Relaxed surfaces of TiNbB2 (Amm2)

Miller indices refer to the conventional cell with roughly a = 3.1 Å, b = 3.3 Å, c = 8.6 Å. A slab's termination, or an adsorbate's site, needn't be the most stable one. Unless it was free, the lattice is the bulk crystal's, which may come from another functional.

A (001) slab (8 B, 4 Nb and 4 Ti atoms), relaxed in r2SCAN with the first 8 atoms held:
16
Lattice="3.0952 0 0 0 3.286 0 0 0 30.264" pbc="T T F"
Nb 1.548 1.643 11.714
B 0 0 12.486
B 1.548 0 13.481
Ti 0 1.643 14.226
Nb 1.548 0 16.038
B 0 1.643 16.81
B 1.548 1.643 17.805
Ti 0 0 18.55
Nb 1.548 0 7.444
B 0 1.643 8.196
B 1.548 1.643 9.152
Ti 0 0 9.884
Nb 1.548 1.643 20.386
B 0 0 21.158
B 1.548 0 22.112
Ti 0 1.643 22.8
